Relaxed structures: Zr4NbC5

The amount of W in Zr4NbC5 was varied, by putting it in place of one Zr atom (site 2 of 2) in cells of 50, 20 and 10 atoms. In each cell the atoms and the lattice relaxed.

Zr4NbC5 (I4/mmm), relaxed in optB86b-vdW (VASP):
{"group": "I4/mmm", "cell": {"a": 3.289, "c": 23.208}, "sites": [["C", "2b", 0, 0, 0.5], ["C", "4e", 0, 0, 0.0965], ["C", "4e", 0, 0, 0.3006], ["Nb", "2a", 0, 0, 0], ["Zr", "4e", 0, 0, 0.1995], ["Zr", "4e", 0, 0, 0.4014]]}

Zr4NbC5 (I4/mmm), relaxed in SCAN+rVV10 (VASP):
{"group": "I4/mmm", "cell": {"a": 3.293, "c": 23.221}, "sites": [["C", "2b", 0, 0, 0.5], ["C", "4e", 0, 0, 0.0963], ["C", "4e", 0, 0, 0.3008], ["Nb", "2a", 0, 0, 0], ["Zr", "4e", 0, 0, 0.1995], ["Zr", "4e", 0, 0, 0.4015]]}

Zr4NbC5 (I4/mmm), relaxed in r2SCAN+rVV10 (our DFT code):
{"group": "I4/mmm", "cell": {"a": 3.294, "c": 23.234}, "sites": [["C", "2b", 0, 0, 0.5], ["C", "4e", 0, 0, 0.0963], ["C", "4e", 0, 0, 0.3007], ["Nb", "2a", 0, 0, 0], ["Zr", "4e", 0, 0, 0.1995], ["Zr", "4e", 0, 0, 0.4015]]}

Zr4NbC5 (I4/mmm), relaxed in LDA (SIESTA):
{"group": "I4/mmm", "cell": {"a": 3.256, "c": 22.975}, "sites": [["C", "2b", 0, 0, 0.5], ["C", "4e", 0, 0, 0.0967], ["C", "4e", 0, 0, 0.3006], ["Nb", "2a", 0, 0, 0], ["Zr", "4e", 0, 0, 0.1995], ["Zr", "4e", 0, 0, 0.4014]]}

W substituting for Zr (site 2 of 2) in Zr4NbC5 (I4/mmm), 5% W, relaxed in r2SCAN (our DFT code):
{"group": "I4", "cell": {"a": 7.349, "c": 23.212}, "sites": [["C", "2a", 0, 0, 0.1034], ["C", "2a", 0, 0, 0.296], ["C", "2a", 0, 0, 0.5009], ["C", "2a", 0, 0, 0.7028], ["C", "2a", 0, 0, 0.8939], ["C", "8c", 0.0975, 0.7112, 0.797], ["C", "8c", 0.0997, 0.6994, 0.3989], ["C", "8c", 0.0999, 0.7004, 0.0002], ["C", "8c", 0.1, 0.7, 0.6041], ["C", "8c", 0.1005, 0.6986, 0.2004], ["Nb", "2a", 0, 0, 0.2001], ["Nb", "8c", 0.0984, 0.7024, 0.6997], ["W", "2a", 0, 0, 0.8012], ["Zr", "2a", 0, 0, 0.3995], ["Zr", "2a", 0, 0, 0.6018], ["Zr", "2a", 0, 0, 0], ["Zr", "8c", 0.0991, 0.6984, 0.2986], ["Zr", "8c", 0.0999, 0.7004, 0.1015], ["Zr", "8c", 0.0999, 0.7, 0.5005], ["Zr", "8c", 0.1006, 0.6998, 0.8991]]}

W substituting for Zr (site 2 of 2) in Zr4NbC5 (I4/mmm), 5% W, relaxed in PBEsol (our DFT code):
{"group": "I4", "cell": {"a": 7.286, "c": 23.03}, "sites": [["C", "2a", 0, 0, 0.1032], ["C", "2a", 0, 0, 0.2963], ["C", "2a", 0, 0, 0.5009], ["C", "2a", 0, 0, 0.7029], ["C", "2a", 0, 0, 0.8947], ["C", "8c", 0.0977, 0.7109, 0.7971], ["C", "8c", 0.0998, 0.6994, 0.3989], ["C", "8c", 0.0999, 0.7002, 0.0003], ["C", "8c", 0.1001, 0.6999, 0.6039], ["C", "8c", 0.1002, 0.6988, 0.2003], ["Nb", "2a", 0, 0, 0.2], ["Nb", "8c", 0.0996, 0.7013, 0.6998], ["W", "2a", 0, 0, 0.8002], ["Zr", "2a", 0, 0, 0.3996], ["Zr", "2a", 0, 0, 0.6021], ["Zr", "2a", 0, 0, 0.9998], ["Zr", "8c", 0.0984, 0.6983, 0.2987], ["Zr", "8c", 0.0998, 0.7, 0.5006], ["Zr", "8c", 0.0999, 0.7003, 0.1014], ["Zr", "8c", 0.1005, 0.7003, 0.8991]]}

W substituting for Zr (site 2 of 2) in Zr4NbC5 (I4/mmm), 5% W, relaxed in r2SCAN+rVV10 (our DFT code):
{"group": "I4", "cell": {"a": 7.337, "c": 23.173}, "sites": [["C", "2a", 0, 0, 0.1033], ["C", "2a", 0, 0, 0.2961], ["C", "2a", 0, 0, 0.5009], ["C", "2a", 0, 0, 0.7028], ["C", "2a", 0, 0, 0.8941], ["C", "8c", 0.0976, 0.7112, 0.797], ["C", "8c", 0.0997, 0.6994, 0.3989], ["C", "8c", 0.0999, 0.7004, 0.0002], ["C", "8c", 0.1001, 0.6999, 0.6041], ["C", "8c", 0.1003, 0.6987, 0.2004], ["Nb", "2a", 0, 0, 0.2001], ["Nb", "8c", 0.0987, 0.7022, 0.6998], ["W", "2a", 0, 0, 0.8009], ["Zr", "2a", 0, 0, 0.3995], ["Zr", "2a", 0, 0, 0.6019], ["Zr", "2a", 0, 0, 0.9999], ["Zr", "8c", 0.0989, 0.6983, 0.2987], ["Zr", "8c", 0.0999, 0.7004, 0.1015], ["Zr", "8c", 0.0999, 0.7, 0.5005], ["Zr", "8c", 0.1006, 0.6999, 0.8991]]}

W substituting for Zr (site 2 of 2) in Zr4NbC5 (I4/mmm), 5% W, relaxed in HSE06 (our DFT code):
{"group": "I4", "cell": {"a": 7.313, "c": 23.09}, "sites": [["C", "2a", 0, 0, 0.1035], ["C", "2a", 0, 0, 0.2958], ["C", "2a", 0, 0, 0.5009], ["C", "2a", 0, 0, 0.7027], ["C", "2a", 0, 0, 0.8938], ["C", "8c", 0.0975, 0.7113, 0.7969], ["C", "8c", 0.0997, 0.6994, 0.3988], ["C", "8c", 0.0999, 0.7005, 0.0003], ["C", "8c", 0.1001, 0.6999, 0.6043], ["C", "8c", 0.1005, 0.6987, 0.2004], ["Nb", "2a", 0, 0, 0.2], ["Nb", "8c", 0.0984, 0.7023, 0.6996], ["W", "2a", 0, 0, 0.8012], ["Zr", "2a", 0, 0, 0], ["Zr", "2a", 0, 0, 0.3996], ["Zr", "2a", 0, 0, 0.6018], ["Zr", "8c", 0.0989, 0.6984, 0.2987], ["Zr", "8c", 0.0999, 0.7004, 0.1015], ["Zr", "8c", 0.1, 0.7, 0.5005], ["Zr", "8c", 0.1007, 0.6996, 0.8992]]}

W substituting for Zr (site 2 of 2) in Zr4NbC5 (I4/mmm), 12.5% W, relaxed in r2SCAN (our DFT code):
20
Lattice="-3.2703 3.2703 0 -3.2704 -3.2704 0 -1.6352 -1.6352 11.5476" pbc="T T T"
C -3.27 -3.27 2.215
C -3.27 0 2.218
Zr -4.906 -1.635 2.258
Zr -1.635 -1.635 2.265
Zr -3.27 -3.27 4.604
C -4.906 -1.635 4.613
C -1.635 -1.635 4.629
Zr -3.27 0 4.621
C -3.27 -3.27 6.979
Zr -4.906 -1.635 6.966
Zr -1.635 -1.635 6.96
C -3.27 0 7.055
Zr -3.27 -3.27 9.267
C -4.906 -1.635 9.306
C -1.635 -1.635 9.304
W -3.27 0 9.25
C -3.27 -3.27 11.522
Nb -4.906 -1.635 11.535
Nb -1.635 -1.635 11.539
C -3.27 0 11.465

W substituting for Zr (site 2 of 2) in Zr4NbC5 (I4/mmm), 12.5% W, relaxed in PBEsol (our DFT code):
20
Lattice="-3.2426 3.2426 0 -3.2427 -3.2427 0 -1.6214 -1.6214 11.4586" pbc="T T T"
C -3.243 -3.243 2.2
Zr -4.864 -1.621 2.244
C -3.243 0 2.203
Zr -1.621 -1.621 2.253
Zr -3.243 -3.243 4.567
C -4.864 -1.621 4.578
C -1.621 -1.621 4.591
Zr -3.243 0 4.587
C -3.243 -3.243 6.924
Zr -4.864 -1.621 6.908
Zr -1.621 -1.621 6.904
C -3.243 0 6.997
Zr -3.243 -3.243 9.193
C -4.864 -1.621 9.23
C -1.621 -1.621 9.227
W -3.243 0 9.174
C -3.243 -3.243 11.436
C -3.243 0 11.381
Nb -4.864 -1.621 11.451
Nb -1.621 -1.621 11.455

W substituting for Zr (site 2 of 2) in Zr4NbC5 (I4/mmm), 12.5% W, relaxed in r2SCAN+rVV10 (our DFT code):
20
Lattice="-3.2646 3.2646 0 -3.2646 -3.2646 0 -1.6323 -1.6323 11.5276" pbc="T T T"
C -3.265 -3.265 2.212
C -3.265 0 2.216
Zr -4.897 -1.632 2.255
Zr -1.632 -1.632 2.262
Zr -3.265 -3.265 4.596
C -4.897 -1.632 4.605
C -1.632 -1.632 4.62
Zr -3.265 0 4.614
Zr -1.632 -1.632 6.948
C -3.265 -3.265 6.966
Zr -4.897 -1.632 6.954
C -3.265 0 7.041
Zr -3.265 -3.265 9.25
W -3.265 0 9.232
C -4.897 -1.632 9.289
C -1.632 -1.632 9.287
C -3.265 0 11.446
C -3.265 -3.265 11.502
Nb -4.897 -1.632 11.515
Nb -1.632 -1.632 11.519

W substituting for Zr (site 2 of 2) in Zr4NbC5 (I4/mmm), 12.5% W, relaxed in HSE06 (our DFT code):
20
Lattice="-3.2532 3.2532 0 -3.253 -3.253 0 -1.6265 -1.6265 11.4863" pbc="T T T"
C -3.253 -3.253 2.201
Zr -4.88 -1.626 2.247
C -3.253 0 2.202
Zr -1.627 -1.627 2.253
Zr -3.253 -3.253 4.578
C -4.88 -1.626 4.587
C -1.627 -1.627 4.604
Zr -3.253 0 4.598
C -3.253 -3.253 6.943
Zr -4.88 -1.626 6.929
Zr -1.627 -1.627 6.922
C -3.253 0 7.018
Zr -3.253 -3.253 9.217
W -3.253 0 9.202
C -4.88 -1.626 9.259
C -1.627 -1.627 9.256
C -3.253 0 11.406
C -3.253 -3.253 11.461
Nb -4.88 -1.626 11.474
Nb -1.627 -1.627 11.478

W substituting for Zr (site 2 of 2) in Zr4NbC5 (I4/mmm), 25% W, relaxed in r2SCAN (our DFT code):
10
Lattice="3.2502 0 0 0 3.2502 0 -1.6251 1.6251 11.4372" pbc="T T T"
Zr 1.625 1.625 2.226
C 0 3.25 2.19
C 1.625 1.625 4.582
Zr 0 3.25 4.592
Zr 1.625 1.625 6.939
C 0 3.25 6.992
C 1.625 1.625 9.197
W 0 3.25 9.17
C 0 3.25 11.344
Nb 1.625 1.625 11.39

W substituting for Zr (site 2 of 2) in Zr4NbC5 (I4/mmm), 25% W, relaxed in PBEsol (our DFT code):
10
Lattice="3.2239 0 0 0 3.2239 0 -1.6119 1.6119 11.3522" pbc="T T T"
Zr 1.612 1.612 2.213
C 0 3.224 2.177
C 1.612 1.612 4.548
Zr 0 3.224 4.555
Zr 1.612 1.612 6.879
C 0 3.224 6.937
C 1.612 1.612 9.126
W 0 3.224 9.096
Nb 1.612 1.612 11.316
C 0 3.224 11.265

W substituting for Zr (site 2 of 2) in Zr4NbC5 (I4/mmm), 25% W, relaxed in optB86b-vdW (VASP):
10
Lattice="3.2428 0 0 0 3.2428 0 -1.6214 1.6214 11.4126" pbc="T T T"
Zr 1.621 1.621 2.225
C 0 3.243 2.189
C 1.621 1.621 4.572
Zr 0 3.243 4.58
Zr 1.621 1.621 6.916
C 0 3.243 6.97
W 0 3.243 9.147
C 1.621 1.621 9.176
C 0 3.243 11.327
Nb 1.621 1.621 11.375

W substituting for Zr (site 2 of 2) in Zr4NbC5 (I4/mmm), 25% W, relaxed in SCAN+rVV10 (VASP):
10
Lattice="3.2415 0 0 0 3.2415 0 -1.6207 1.6207 11.4045" pbc="T T T"
Zr 1.621 1.621 2.217
C 0 3.241 2.182
C 1.621 1.621 4.569
Zr 0 3.241 4.58
Zr 1.621 1.621 6.922
C 0 3.241 6.977
W 0 3.242 9.143
C 1.621 1.621 9.172
C 0 3.241 11.309
Nb 1.621 1.621 11.356

W substituting for Zr (site 2 of 2) in Zr4NbC5 (I4/mmm), 25% W, relaxed in r2SCAN+rVV10 (our DFT code):
10
Lattice="3.2443 0 0 0 3.2443 0 -1.6221 1.6221 11.4186" pbc="T T T"
Zr 1.622 1.622 2.224
C 0 3.244 2.188
C 1.622 1.622 4.574
Zr 0 3.244 4.584
Zr 1.622 1.622 6.926
C 0 3.244 6.979
C 1.622 1.622 9.182
W 0 3.244 9.154
C 0 3.244 11.326
Nb 1.622 1.622 11.373

W substituting for Zr (site 2 of 2) in Zr4NbC5 (I4/mmm), 25% W, relaxed in HSE06 (our DFT code):
10
Lattice="3.2331 0 0 0 3.2331 0 -1.6165 1.6165 11.3761" pbc="T T T"
Zr 1.617 1.617 2.215
C 0 3.233 2.174
C 1.617 1.617 4.556
Zr 0 3.233 4.57
Zr 1.617 1.617 6.904
C 0 3.233 6.954
C 1.617 1.617 9.148
W 0 3.233 9.122
Nb 1.617 1.617 11.328
C 0 3.233 11.286

W substituting for Zr (site 2 of 2) in Zr4NbC5 (I4/mmm), 25% W, relaxed in LDA (SIESTA):
10
Lattice="3.2096 0 0 0 3.2096 0 -1.6048 1.6048 11.3066" pbc="T T T"
Zr 1.605 1.605 2.206
C 0 3.21 2.173
C 1.605 1.605 4.53
Zr 0 3.21 4.537
Zr 1.605 1.605 6.849
C 0 3.21 6.905
C 1.605 1.605 9.088
W 0 3.21 9.059
C 0 3.21 11.222
Nb 1.605 1.605 11.272
